Relaxed point defects in Cu2LiAsS4 (I-4)

Each is one defect in a periodic cell, named by the atoms that it adds and removes. Nearby atoms may have rearranged, and its site needn't be the most stable one. Unless it was free, the lattice is the bulk crystal's, which may come from another functional.

Li in place of one S atom (As6Cu12Li7S23, charge -3), loosely relaxed in r2SCAN:
48
Lattice="2.637 -7.911 -5.3519 2.637 7.911 -5.3519 7.911 -2.637 5.3519" pbc="T T T"
As 7.872 0.036 -7.943
Cu 5.428 -2.572 -7.839
S 6.802 -4.064 -6.78
S 3.927 4.017 -6.797
S 3.909 -1.282 -6.705
S 9.124 -1.342 -6.694
S 6.639 1.381 -6.672
Li 5.452 -5.488 -5.477
Cu 8.012 -2.754 -5.306
Cu 2.736 -2.624 -5.316
Li 10.591 -0.094 -5.328
Li 5.23 0.036 -5.323
S 4.029 -4.138 -4.199
S 9.423 -4.105 -4.188
S 9.276 1.506 -4.22
S 3.871 1.573 -4.173
S 6.575 -1.452 -4.091
S 6.53 4 -4.108
S 11.834 -1.491 -3.941
S 3.93 6.664 -3.929
S 6.582 -6.485 -3.651
Cu 8.242 -0.177 -3.255
Cu 2.645 -5.295 -2.761
Cu 2.654 0.242 -2.794
As 5.417 2.516 -2.754
As 5.159 -2.775 -2.677
Cu 8.156 -5.153 -2.63
As 10.396 -2.702 -2.646
Cu 7.826 5.192 -2.631
Li 6.204 -0.206 -1.762
S 6.747 -3.855 -1.409
S 9.23 3.807 -1.379
S 9.281 -6.569 -1.257
S 1.204 1.225 -1.323
S 4.003 -0.617 -1.167
S 8.403 -0.181 -1.064
Li 2.717 -2.336 -0.162
Li 8.053 2.049 -0.18
Cu 5.278 -5.057 -0.143
Li 8.065 -2.302 -0.078
Cu 10.4 0.267 -0.029
Cu 10.455 5.152 0.003
Cu 5.031 -0.211 0.704
S 9.339 -3.936 1.355
S 6.635 -1.321 1.608
S 9.269 1.349 1.734
As 7.963 -5.236 2.572
As 7.929 0.034 2.865

Li in place of one S atom (As6Cu12Li7S23, charge -2, atomic moments summing to 0.8 μB), loosely relaxed in r2SCAN:
48
Lattice="2.637 -7.911 -5.3519 2.637 7.911 -5.3519 7.911 -2.637 5.3519" pbc="T T T"
Cu 5.247 2.614 -8.06
As 7.903 0.012 -7.986
Cu 5.406 -2.53 -7.82
S 6.785 -4.015 -6.767
S 3.855 3.961 -6.759
S 3.88 -1.255 -6.693
S 9.182 -1.322 -6.733
S 6.704 1.395 -6.726
Li 5.361 -5.273 -5.368
Cu 8.069 -2.731 -5.361
Li 5.23 0.102 -5.382
Cu 2.679 -2.594 -5.326
Li 10.627 -0.091 -5.322
S 9.401 -4.09 -4.164
S 6.669 -1.356 -4.175
S 9.323 1.507 -4.203
S 3.82 1.531 -4.136
S 6.536 3.948 -4.078
S 3.961 -3.965 -4.02
S 6.627 -6.614 -3.862
S 11.849 -1.493 -3.935
S 3.944 6.659 -3.931
Cu 8.28 -0.156 -3.227
Cu 8.076 -5.257 -2.719
As 5.341 -2.664 -2.706
Cu 2.635 0.181 -2.693
As 5.344 2.526 -2.741
As 10.384 -2.67 -2.645
Cu 7.84 5.155 -2.631
Li 6.138 0.104 -1.909
S 6.754 -3.898 -1.412
S 9.294 -6.584 -1.281
S 4.077 -0.944 -1.287
S 9.241 3.803 -1.35
S 1.248 1.272 -1.237
S 8.28 -0.114 -1.038
Cu 5.306 -5.093 -0.109
Li 2.655 -2.483 -0.115
Li 8.074 -2.284 -0.132
Li 8.036 2.107 -0.114
Cu 10.311 0.211 0.009
Cu 10.471 5.155 0.004
Cu 5.073 -0.42 0.592
S 9.304 -3.938 1.396
S 6.696 -1.401 1.64
S 9.281 1.354 1.753
As 7.954 -5.242 2.609
As 7.959 0.016 2.859

Li in place of one As atom (As5Cu12Li7S24, charge -4), relaxed in r2SCAN:
48
Lattice="2.637 -7.911 -5.3519 2.637 7.911 -5.3519 7.911 -2.637 5.3519" pbc="T T T"
Cu 5.364 -2.691 -7.964
As 7.918 -0.011 -8.03
Cu 5.261 2.63 -7.971
S 3.901 -1.369 -6.784
S 9.144 -1.324 -6.699
S 6.704 1.34 -6.698
S 3.843 3.916 -6.674
S 6.596 -3.95 -6.636
Cu 7.826 -2.632 -5.372
Li 5.209 0.014 -5.371
Li 5.282 -5.223 -5.347
S 9.218 -3.851 -4.062
S 3.937 1.326 -4.076
S 6.634 3.946 -4.07
S 6.628 -6.712 -4.026
S 6.586 -1.324 -3.961
S 9.2 1.371 -4.023
S 3.933 6.645 -3.981
S 3.896 -3.884 -3.941
S 11.872 -1.396 -3.94
Cu 7.946 -5.283 -2.774
Cu 2.683 0.068 -2.756
As 10.514 -2.668 -2.653
As 5.276 -2.588 -2.702
Cu 7.836 0.111 -2.662
As 10.539 2.598 -2.691
Cu 7.829 5.163 -2.673
Li 5.296 2.612 -2.638
S 6.565 -3.945 -1.471
S 9.248 -1.294 -1.467
S 9.309 -6.572 -1.401
S 4.041 -1.282 -1.405
S 1.253 1.301 -1.357
S 9.309 3.928 -1.373
S 6.619 1.287 -1.241
Li 7.933 -7.914 -0.007
Cu 5.309 -5.194 -0.009
Cu 10.534 -5.249 0.003
Li 2.695 -2.648 0.009
Li 7.877 -2.587 0.006
Cu 10.519 -0.084 0.017
Cu 5.361 -0.043 -0.006
Li 7.937 2.565 0.02
Cu 10.539 5.259 0.001
S 9.234 -3.992 1.396
S 9.303 1.248 1.41
S 6.542 -1.314 1.508
As 7.947 -0.011 2.653

Li in place of one As atom (As5Cu12Li7S24, charge -3, atomic moments summing to 0.8 μB), relaxed in r2SCAN:
48
Lattice="2.637 -7.911 -5.3519 2.637 7.911 -5.3519 7.911 -2.637 5.3519" pbc="T T T"
Cu 5.347 -2.681 -7.962
As 7.918 -0.015 -8.033
Cu 5.274 2.635 -7.987
S 3.89 -1.36 -6.779
S 9.151 -1.318 -6.704
S 6.716 1.346 -6.71
S 3.859 3.92 -6.688
S 6.598 -3.927 -6.63
Cu 7.804 -2.617 -5.365
Li 5.206 0.041 -5.392
Li 5.286 -5.238 -5.346
S 9.216 -3.838 -4.054
S 3.903 1.308 -4.063
S 6.638 3.943 -4.061
S 6.626 -6.718 -4.018
S 3.912 -3.879 -3.954
S 6.576 -1.306 -3.971
S 9.183 1.38 -4.006
S 3.943 6.645 -3.984
S 11.878 -1.391 -3.948
Cu 7.95 -5.291 -2.773
As 10.523 -2.656 -2.674
As 5.273 -2.598 -2.698
Cu 2.66 0.047 -2.74
Li 5.294 2.601 -2.689
As 10.528 2.591 -2.678
Cu 7.831 5.167 -2.673
Cu 7.835 0.082 -2.635
S 6.574 -3.938 -1.479
S 9.258 -1.303 -1.453
S 9.318 -6.57 -1.405
S 4.05 -1.285 -1.408
S 1.252 1.3 -1.358
S 9.313 3.929 -1.369
S 6.603 1.276 -1.238
Li 7.928 -7.897 -0.005
Cu 10.529 -5.25 0.006
Cu 5.307 -5.183 -0.019
Li 2.708 -2.651 0
Li 7.883 -2.604 0.017
Cu 5.368 -0.052 0.014
Cu 10.521 -0.077 0.016
Li 7.933 2.575 0.017
Cu 10.542 5.256 0.003
S 9.224 -4.021 1.41
S 9.311 1.248 1.404
S 6.553 -1.316 1.506
As 7.947 -0.016 2.661

Cu in place of one S atom (As6Cu13Li6S23, charge +1), relaxed in r2SCAN:
48
Lattice="2.637 -7.911 -5.3519 2.637 7.911 -5.3519 7.911 -2.637 5.3519" pbc="T T T"
Cu 5.313 -2.629 -8.002
As 7.911 0.01 -7.998
Cu 5.29 2.627 -7.992
S 6.703 -3.892 -6.705
S 3.913 -1.335 -6.717
S 9.206 -1.261 -6.726
S 6.715 1.357 -6.702
S 3.937 4.02 -6.709
Li 5.307 -5.225 -5.357
Cu 7.952 -2.545 -5.366
Li 5.183 0.132 -5.378
Cu 2.648 -2.619 -5.332
Cu 13.147 -2.639 -5.348
Cu 7.884 2.708 -5.302
S 6.603 -6.638 -3.96
S 3.939 -3.877 -3.951
S 9.195 -3.83 -3.986
S 9.217 1.456 -3.962
S 3.933 1.562 -3.954
S 6.573 3.963 -3.963
S 11.886 -1.376 -3.935
S 6.577 -1.258 -3.94
S 3.936 6.713 -3.947
Cu 8.24 -0.226 -2.901
Cu 7.963 -5.28 -2.705
As 5.32 -2.725 -2.676
As 10.601 -2.67 -2.669
Cu 2.598 0.123 -2.716
As 5.388 2.647 -2.571
Cu 7.92 5.274 -2.647
Cu 5.698 0.309 -2.375
S 9.335 -6.567 -1.373
S 6.555 -3.988 -1.369
S 4.158 -1.151 -1.438
S 9.39 -1.33 -1.342
S 1.249 1.335 -1.314
S 9.275 3.921 -1.334
Li 7.944 -7.865 0.04
Li 7.964 -2.646 -0.01
Li 2.675 -2.498 0.018
Cu 10.523 0.139 -0.029
Li 7.8 2.534 -0.026
Cu 5.114 -0.3 0.324
S 9.266 -4.001 1.421
S 6.692 -1.303 1.442
S 9.221 1.293 1.404
As 7.94 -5.244 2.712
As 7.954 0.015 2.726

Cu in place of one S atom (As6Cu13Li6S23, charge -1), loosely relaxed in r2SCAN:
48
Lattice="2.637 -7.911 -5.3519 2.637 7.911 -5.3519 7.911 -2.637 5.3519" pbc="T T T"
S 6.529 -1.124 -9.256
Cu 5.196 -2.527 -8.054
Cu 5.338 2.665 -7.919
S 6.629 -3.729 -6.805
S 3.804 -1.309 -6.701
S 9.12 -1.173 -6.746
S 3.924 4.019 -6.662
S 6.584 1.282 -6.579
Li 5.668 -5.345 -5.359
Cu 7.91 -2.477 -5.373
Cu 2.636 -2.716 -5.279
Cu 13.089 -2.618 -5.315
Li 10.492 0.036 -5.3
Li 5.066 0.085 -5.327
Cu 7.833 2.697 -5.329
S 6.541 4.071 -4.054
S 4.028 -4.041 -4.022
S 9.205 -3.679 -3.917
S 6.514 -1.292 -3.929
S 11.901 -1.267 -3.895
S 9.138 1.472 -3.908
S 3.902 1.602 -3.879
Cu 8.136 -0.228 -2.879
Cu 8.048 -5.4 -2.779
As 5.305 -7.662 -2.747
As 5.322 -2.862 -2.663
As 10.573 -2.541 -2.644
Cu 2.646 0.088 -2.619
Cu 5.373 0.273 -2.616
As 10.511 2.658 -2.552
Cu 7.811 5.248 -2.562
As 5.436 2.8 -2.536
S 9.327 -6.637 -1.357
S 6.62 -4.187 -1.445
S 4.221 -1.281 -1.34
S 9.316 -1.268 -1.277
S 1.291 1.322 -1.221
S 9.177 3.866 -1.221
Li 7.991 -2.796 -0.025
Li 2.567 -2.398 0.044
Cu 10.475 0.18 0.037
Li 7.409 2.414 0.044
Cu 5.478 -0.445 0.226
S 5.11 1.657 0.508
S 9.12 1.34 1.392
S 9.308 -4.074 1.512
S 6.779 -1.517 1.581
As 7.989 -0.045 2.752

Cu in place of one S atom (As6Cu13Li6S23, charge -3), loosely relaxed in r2SCAN:
48
Lattice="2.637 -7.911 -5.3519 2.637 7.911 -5.3519 7.911 -2.637 5.3519" pbc="T T T"
S 6.443 -1.145 -9.231
Cu 5.176 -2.519 -7.981
S 6.623 -3.799 -6.831
S 3.801 -1.289 -6.656
S 9.072 -1.2 -6.74
S 3.932 4.001 -6.685
S 6.6 1.274 -6.643
Li 5.819 -5.516 -5.368
Cu 7.88 -2.556 -5.358
Cu 7.837 2.677 -5.355
Li 5.236 -0.022 -5.304
Li 10.446 0.066 -5.323
Cu 2.717 -2.774 -5.215
S 4.181 -4.139 -4.111
S 6.546 4.057 -4.073
S 3.986 1.553 -3.986
S 9.263 -3.692 -3.917
S 11.936 -1.177 -3.946
S 9.091 1.446 -3.869
S 6.497 -1.395 -3.8
As 5.293 -7.709 -2.806
Cu 8.131 -5.375 -2.801
Cu 8.146 -0.271 -2.843
Cu 2.557 0.175 -2.806
Cu 2.767 -5.195 -2.632
As 10.612 -2.487 -2.645
Cu 5.104 -0.121 -2.565
As 5.437 2.733 -2.56
As 10.531 2.657 -2.585
Cu 7.795 5.253 -2.57
As 5.164 -2.955 -2.44
S 6.704 -4.288 -1.46
S 9.315 -6.589 -1.335
S 1.278 1.386 -1.334
S 9.233 3.929 -1.259
S 9.324 -1.28 -1.227
S 3.659 -0.711 -0.971
Li 7.923 -2.816 -0.061
Cu 10.497 -10.442 0.009
Li 7.645 2.541 0.041
Li 2.528 -2.417 0.069
Cu 10.503 0.174 0.051
Cu 5.391 -0.339 0.285
S 5.431 1.839 0.44
S 9.298 -4.076 1.44
S 9.153 1.344 1.42
S 6.688 -1.487 1.51
As 7.919 -0.005 2.736

Cu in place of one S atom (As6Cu13Li6S23, charge -2, atomic moments summing to 0.8 μB), loosely relaxed in r2SCAN:
48
Lattice="2.637 -7.911 -5.3519 2.637 7.911 -5.3519 7.911 -2.637 5.3519" pbc="T T T"
S 6.474 -1.139 -9.248
Cu 5.193 -2.532 -8.016
S 6.642 -3.786 -6.832
S 9.094 -1.175 -6.754
S 3.806 -1.31 -6.682
S 3.934 4.015 -6.68
S 6.589 1.296 -6.627
Li 5.746 -5.43 -5.38
Cu 7.898 -2.513 -5.387
Cu 7.852 2.689 -5.357
Cu 13.093 -2.585 -5.332
Li 5.186 0.012 -5.345
Li 10.453 0.058 -5.309
Cu 2.696 -2.741 -5.215
S 4.116 -4.15 -4.123
S 6.55 4.054 -4.076
S 3.94 1.571 -3.971
S 9.262 -3.667 -3.94
S 6.476 -1.413 -3.87
S 11.901 -1.231 -3.917
S 9.104 1.452 -3.884
Cu 8.117 -0.288 -2.904
As 5.28 -7.685 -2.785
Cu 8.158 -5.335 -2.765
Cu 5.215 0.043 -2.703
Cu 2.586 0.16 -2.689
Cu 2.731 -5.207 -2.622
As 10.605 -2.519 -2.64
As 5.43 2.747 -2.583
As 10.517 2.652 -2.574
Cu 7.79 5.261 -2.583
As 5.186 -2.96 -2.526
S 6.699 -4.235 -1.446
S 9.33 -6.601 -1.326
S 9.316 -1.279 -1.278
S 1.281 1.358 -1.256
S 9.197 3.884 -1.242
S 3.933 -0.844 -1.079
Li 7.969 -2.803 -0.041
Li 2.563 -2.384 0.05
Cu 10.474 0.179 0.015
Li 7.532 2.461 0.04
Cu 5.374 -0.385 0.429
S 5.266 1.771 0.529
S 9.142 1.329 1.413
S 9.311 -4.063 1.491
S 6.772 -1.497 1.595
As 7.972 -0.011 2.782

Cu in place of one As atom (As5Cu13Li6S24, charge -4), relaxed in r2SCAN:
48
Lattice="2.637 -7.911 -5.3519 2.637 7.911 -5.3519 7.911 -2.637 5.3519" pbc="T T T"
As 7.905 -0.021 -8.038
Cu 5.269 2.64 -8.007
Cu 5.326 -2.716 -7.936
S 3.914 -1.335 -6.756
S 6.637 -3.986 -6.669
S 9.145 -1.347 -6.71
S 6.681 1.347 -6.715
S 3.872 3.907 -6.684
Cu 7.833 -2.644 -5.37
Li 5.295 -5.245 -5.349
Li 5.251 0.028 -5.346
Cu 2.631 2.585 -5.304
Li 5.306 5.247 -5.326
Cu 2.634 7.888 -5.346
S 9.195 -3.888 -4.055
S 6.638 -6.695 -4.017
S 3.91 -3.88 -3.965
S 11.878 -1.382 -3.966
S 6.607 -1.336 -3.951
S 9.193 1.343 -4.025
S 3.991 1.382 -4.036
S 6.581 3.871 -4.035
S 3.911 6.619 -3.97
Cu 7.925 -5.276 -2.738
As 10.524 -2.664 -2.672
As 5.275 -2.602 -2.693
Cu 2.714 0.093 -2.749
Cu 5.295 2.606 -2.659
As 10.548 2.609 -2.697
Cu 7.82 5.172 -2.729
Cu 7.856 0.094 -2.622
S 9.298 -6.557 -1.382
S 6.551 -3.962 -1.434
S 4.018 -1.294 -1.394
S 9.284 -1.295 -1.422
S 9.295 3.955 -1.393
S 1.279 1.278 -1.345
S 6.568 1.323 -1.278
Li 7.919 -7.919 -0.023
Cu 5.293 -5.231 0.009
Cu 10.531 -5.233 0.002
Li 7.883 -2.593 0.008
Cu 5.33 -0.036 -0.038
Li 7.922 2.601 -0.015
S 9.262 -3.95 1.394
S 9.292 1.286 1.374
S 6.523 -1.302 1.467
As 7.945 -0.007 2.658

Cu in place of one As atom (As5Cu13Li6S24, charge -3, atomic moments summing to 0.9 μB), relaxed in r2SCAN:
48
Lattice="2.637 -7.911 -5.3519 2.637 7.911 -5.3519 7.911 -2.637 5.3519" pbc="T T T"
As 7.91 -0.023 -8.033
Cu 5.276 2.639 -8.013
Cu 5.352 -2.715 -7.934
S 3.913 -1.347 -6.757
S 6.657 -4.017 -6.656
S 9.143 -1.346 -6.72
S 6.693 1.341 -6.721
S 3.874 3.922 -6.701
Cu 7.819 -2.642 -5.374
Li 5.23 0.047 -5.356
Li 5.286 -5.265 -5.342
Cu 2.622 2.598 -5.323
S 6.624 -6.708 -4
S 3.926 -3.873 -3.964
S 9.204 -3.855 -4.036
S 11.875 -1.393 -3.96
S 6.592 -1.333 -3.964
S 3.943 1.373 -4.034
S 9.185 1.367 -4.012
S 6.597 3.875 -4.032
S 3.937 6.629 -3.975
Cu 7.94 -5.284 -2.736
As 10.532 -2.658 -2.671
As 5.28 -2.602 -2.695
Cu 2.671 0.076 -2.748
Cu 5.28 2.6 -2.679
As 10.538 2.601 -2.688
Cu 7.836 5.168 -2.724
Cu 7.839 0.094 -2.615
S 9.311 -6.57 -1.383
S 6.559 -3.941 -1.444
S 4.044 -1.288 -1.412
S 9.282 -1.291 -1.437
S 1.249 1.294 -1.36
S 9.306 3.945 -1.389
S 6.545 1.345 -1.274
Li 7.91 -7.916 -0.016
Cu 5.298 -5.216 -0.014
Cu 10.533 -5.239 0.004
Li 2.699 -2.661 0.009
Li 7.898 -2.596 0.012
Cu 5.341 -0.027 -0.008
Li 7.925 2.604 0.006
Cu 10.542 5.247 0.006
S 9.243 -3.994 1.403
S 9.296 1.273 1.391
S 6.541 -1.3 1.467
As 7.937 -0.006 2.658

As in place of one S atom (As7Cu12Li6S23, charge -1), relaxed in r2SCAN:
48
Lattice="2.637 -7.911 -5.3519 2.637 7.911 -5.3519 7.911 -2.637 5.3519" pbc="T T T"
Cu 5.277 -2.641 -8.062
As 7.882 0.008 -8.008
Cu 5.263 2.633 -8.035
S 6.655 -3.944 -6.782
S 3.864 3.963 -6.752
S 3.898 -1.324 -6.736
S 9.125 -1.315 -6.713
S 6.636 1.333 -6.708
Cu 2.663 -7.872 -5.36
Li 5.339 -5.265 -5.358
Cu 7.894 -2.674 -5.365
Cu 2.648 -2.648 -5.373
Li 5.252 0.009 -5.312
Cu 7.883 2.658 -5.344
Li 5.25 5.281 -5.348
S 6.616 -6.725 -3.979
S 3.949 -3.903 -3.991
S 9.222 -3.891 -3.98
S 6.602 -1.411 -3.974
S 11.865 -1.395 -3.976
S 3.936 1.416 -3.989
S 9.214 1.396 -4.011
S 6.541 3.893 -3.987
S 3.929 6.684 -3.98
Cu 7.895 -5.29 -2.703
As 5.264 -2.649 -2.69
As 10.544 -2.65 -2.666
Cu 2.644 0.016 -2.715
Cu 7.903 -0.007 -2.681
Cu 7.836 5.248 -2.689
As 5.327 2.569 -2.6
S 9.315 -6.594 -1.402
S 6.511 -3.966 -1.392
S 4.009 -1.342 -1.41
S 9.324 -1.304 -1.409
S 1.269 1.343 -1.388
S 9.369 4.019 -1.442
As 6.672 1.32 -1.171
Li 7.917 -7.909 -0.011
Li 7.91 -2.611 -0.019
Cu 5.231 -0.069 -0.006
Cu 10.551 0.015 -0.009
Li 8.094 2.835 0.096
S 9.243 -4.034 1.352
S 6.564 -1.29 1.414
S 9.235 1.239 1.379
As 7.904 -5.276 2.637
As 7.902 -0.016 2.656

As in place of one Li atom (As7Cu12Li5S24, charge +4), loosely relaxed in r2SCAN:
48
Lattice="2.637 -7.911 -5.3519 2.637 7.911 -5.3519 7.911 -2.637 5.3519" pbc="T T T"
Cu 5.3 -2.633 -7.98
Cu 5.18 2.594 -7.958
S 9.229 -1.29 -6.758
S 6.73 -3.941 -6.713
S 3.823 3.958 -6.7
S 3.901 -1.406 -6.633
S 6.584 1.386 -6.618
Li 5.327 -5.293 -5.35
Cu 7.919 -2.51 -5.407
As 5.201 0.008 -5.352
Cu 2.697 -2.719 -5.278
Li 5.217 5.296 -5.345
Cu 7.833 2.664 -5.247
S 3.802 1.254 -4.089
S 6.658 -6.708 -3.989
S 9.146 -3.843 -4.006
S 6.59 -1.359 -4.033
S 11.868 -1.378 -3.997
S 9.218 1.399 -3.992
S 3.908 -4.014 -3.91
S 6.632 4.018 -3.904
S 3.904 6.695 -3.946
As 5.369 -7.995 -2.77
As 10.434 -2.535 -2.799
Cu 7.855 0.042 -2.755
Cu 7.918 -5.292 -2.703
Cu 2.585 -0.078 -2.693
As 10.518 2.619 -2.659
As 5.147 -2.781 -2.58
As 5.409 2.749 -2.611
S 9.412 -6.527 -1.455
S 9.183 -1.32 -1.462
S 6.472 -4.07 -1.383
S 4.043 -1.323 -1.375
S 1.294 1.311 -1.394
S 6.561 1.334 -1.375
S 9.326 3.962 -1.367
Li 7.979 -7.797 -0.051
Cu 10.474 -0.099 -0.087
Li 7.879 -2.717 0.007
Cu 0.025 0.037 -0.022
Cu 5.35 -0.005 -0.046
Li 7.97 2.647 0.07
S 9.203 -4.105 1.38
S 6.631 -1.215 1.357
S 9.342 1.216 1.402
Cu 5.411 -2.581 2.696
As 7.981 -0.01 2.658

As in place of one Li atom (As7Cu12Li5S24, charge +3, atomic moments summing to 0.8 μB), loosely relaxed in r2SCAN:
48
Lattice="2.637 -7.911 -5.3519 2.637 7.911 -5.3519 7.911 -2.637 5.3519" pbc="T T T"
Cu 5.284 -2.632 -7.99
Cu 5.228 2.634 -8.028
S 6.755 1.436 -6.816
S 6.718 -3.95 -6.736
S 3.849 -1.387 -6.677
S 9.192 -1.303 -6.747
S 3.857 3.947 -6.716
Li 5.32 -5.285 -5.361
Cu 7.925 -2.574 -5.386
Cu 2.644 -2.687 -5.293
As 5.243 0.046 -5.347
Cu 7.905 2.65 -5.304
Li 5.222 5.292 -5.338
S 6.649 -6.683 -3.992
S 3.939 -3.939 -3.963
S 9.184 -3.861 -3.984
S 6.605 -1.432 -3.956
S 11.877 -1.386 -3.991
S 3.79 1.325 -3.976
S 9.222 1.375 -3.983
S 6.615 3.932 -3.961
S 3.902 6.69 -3.957
As 5.349 -7.97 -2.762
As 10.473 -2.554 -2.763
Cu 7.921 -5.291 -2.693
Cu 2.56 -0.07 -2.654
Cu 7.877 0.012 -2.717
As 10.515 2.605 -2.657
As 5.185 -2.739 -2.592
As 5.371 2.696 -2.632
S 9.366 -6.559 -1.424
S 6.526 -3.999 -1.381
S 4.037 -1.322 -1.367
S 9.246 -1.314 -1.42
S 1.255 1.322 -1.369
S 6.541 1.311 -1.377
S 9.314 3.947 -1.382
Li 7.95 -7.848 -0.035
Li 7.902 -2.665 0.027
Cu 10.5 -0.052 -0.041
Cu 5.325 -0.014 -0.022
Li 7.945 2.644 0.04
S 9.196 -4.086 1.396
S 6.602 -1.233 1.381
S 9.286 1.239 1.408
Cu 5.33 -2.622 2.678
As 7.944 -0.014 2.666
Cu 7.908 -2.626 5.322

As in place of one Li atom (As7Cu12Li5S24, charge +1, atomic moments summing to 0.8 μB), loosely relaxed in r2SCAN:
48
Lattice="2.637 -7.911 -5.3519 2.637 7.911 -5.3519 7.911 -2.637 5.3519" pbc="T T T"
Cu 5.364 -2.602 -7.985
Cu 5.166 2.563 -8.05
S 6.778 1.327 -6.93
S 9.195 -1.289 -6.832
S 6.712 -3.977 -6.745
S 3.846 3.918 -6.727
S 4.232 -1.412 -6.335
Cu 7.913 -2.557 -5.493
Li 5.297 -5.275 -5.376
Cu 13.085 -2.635 -5.368
Cu 7.893 2.589 -5.377
Li 5.226 5.251 -5.362
Cu 2.721 -2.684 -5.207
As 5.397 0.076 -5.165
S 6.687 -6.648 -4.058
S 9.131 -3.805 -4.063
S 11.777 -1.328 -4.066
S 9.207 1.357 -4.012
S 6.564 3.834 -4.015
S 3.897 6.679 -4.04
S 3.952 -4.009 -3.889
S 6.712 -1.491 -3.894
S 3.642 1.419 -3.814
As 5.357 -7.943 -2.861
Cu 7.928 -5.23 -2.733
As 10.496 -2.609 -2.73
Cu 7.925 0.016 -2.691
As 5.268 2.611 -2.671
As 10.51 2.582 -2.681
As 5.219 -2.765 -2.59
Cu 2.495 -0.103 -2.559
S 9.395 -6.437 -1.413
S 4.042 -1.346 -1.361
S 9.249 -1.286 -1.395
S 6.529 1.29 -1.422
S 9.285 3.922 -1.413
S 6.543 -4 -1.339
S 1.174 1.353 -1.325
Li 7.934 -7.792 -0.134
Li 7.934 -2.623 0.03
Cu 5.336 -0.036 -0.04
Cu 10.456 0.019 -0.001
Li 7.858 2.663 0.022
S 9.212 -4.084 1.405
S 6.615 -1.214 1.398
S 9.252 1.347 1.435
Cu 5.284 -2.686 2.612
As 7.928 0.054 2.684

As in place of one Cu atom (As7Cu11Li6S24, charge +4), loosely relaxed in r2SCAN:
48
Lattice="2.637 -7.911 -5.3519 2.637 7.911 -5.3519 7.911 -2.637 5.3519" pbc="T T T"
Cu 5.248 -2.696 -8.045
S 6.686 -3.929 -6.77
S 3.884 3.89 -6.752
S 3.889 -1.325 -6.742
S 9.113 -1.323 -6.702
S 6.678 1.363 -6.703
Cu 2.7 -2.648 -5.359
Li 5.339 -5.231 -5.317
Cu 7.861 -2.658 -5.338
Li 5.256 0.014 -5.328
S 6.645 -6.679 -3.965
S 3.975 -3.882 -3.975
S 9.185 -3.896 -3.995
S 6.593 -1.382 -3.974
S 11.873 -1.322 -3.957
S 3.915 1.406 -3.97
S 6.6 3.876 -3.951
S 9.153 1.438 -3.928
S 3.948 6.593 -3.891
Cu 2.675 -5.288 -2.701
Cu 7.895 -5.268 -2.683
As 5.308 -2.659 -2.685
Cu 2.703 -0.024 -2.653
Cu 7.868 -0.017 -2.688
As 5.267 2.619 -2.692
Cu 7.845 5.301 -2.664
As 5.343 -7.812 -2.592
As 10.46 -2.734 -2.618
S 9.254 3.948 -1.463
S 9.332 -6.55 -1.392
S 6.546 -3.947 -1.374
S 4.074 -1.35 -1.389
S 9.312 -1.305 -1.416
S 1.311 1.312 -1.438
S 6.497 1.329 -1.377
Li 2.676 -2.688 -0.052
Li 7.858 -7.817 -0.043
Cu 5.282 -5.233 -0.005
Li 7.93 -2.635 0.015
As 0.023 -0.005 -0.007
Cu 5.278 -0.006 -0.037
Cu 10.521 -0.013 -0.019
Li 7.881 2.617 0.015
S 9.291 -4.051 1.377
S 6.53 -1.26 1.365
S 9.225 1.204 1.368
As 8.007 -5.355 2.584
As 7.794 0.053 2.589

As in place of one Cu atom (As7Cu11Li6S24, charge +2), relaxed in r2SCAN:
48
Lattice="2.637 -7.911 -5.3519 2.637 7.911 -5.3519 7.911 -2.637 5.3519" pbc="T T T"
Cu 5.274 -2.679 -7.992
As 5.263 2.621 -7.703
S 6.696 -3.977 -6.727
S 3.876 -1.381 -6.662
S 9.254 -1.437 -6.724
S 6.895 1.059 -6.697
S 3.647 4.207 -6.711
Li 5.262 -5.313 -5.363
Cu 7.939 -2.689 -5.339
Li 5.283 -0.056 -5.292
Li 10.549 0.016 -5.323
S 6.61 -6.698 -3.988
S 6.613 -1.456 -3.958
S 3.959 1.431 -4.039
S 9.194 1.44 -3.98
S 6.582 3.891 -4.034
S 3.933 6.627 -3.955
S 3.804 -3.987 -3.945
S 9.244 -3.877 -3.929
S 11.98 -1.36 -3.901
Cu 2.647 0.034 -2.753
As 5.422 -8.099 -2.73
Cu 7.908 -5.316 -2.686
Cu 7.902 0.011 -2.708
As 5.28 2.645 -2.718
As 10.526 -2.705 -2.568
As 5.305 -2.618 -2.61
S 9.285 -6.641 -1.416
S 6.519 -3.989 -1.383
S 4.052 -1.259 -1.426
S 9.33 -1.27 -1.402
S 1.268 1.324 -1.432
S 6.526 1.335 -1.43
S 9.23 4.097 -1.381
Cu 5.251 -5.281 -0.045
Cu 10.458 -5.345 -0.002
Li 2.65 -2.565 -0.018
Li 7.917 -2.594 -0.045
Cu 0.074 0.041 -0.018
Cu 5.286 0.046 -0.044
Cu 10.52 0.043 -0.004
Li 7.907 2.648 -0.019
S 9.211 -3.982 1.349
S 6.582 -1.228 1.316
S 9.219 1.266 1.392
As 7.762 -5.088 2.615
Cu 5.28 -2.628 2.571
As 7.906 -0.024 2.634
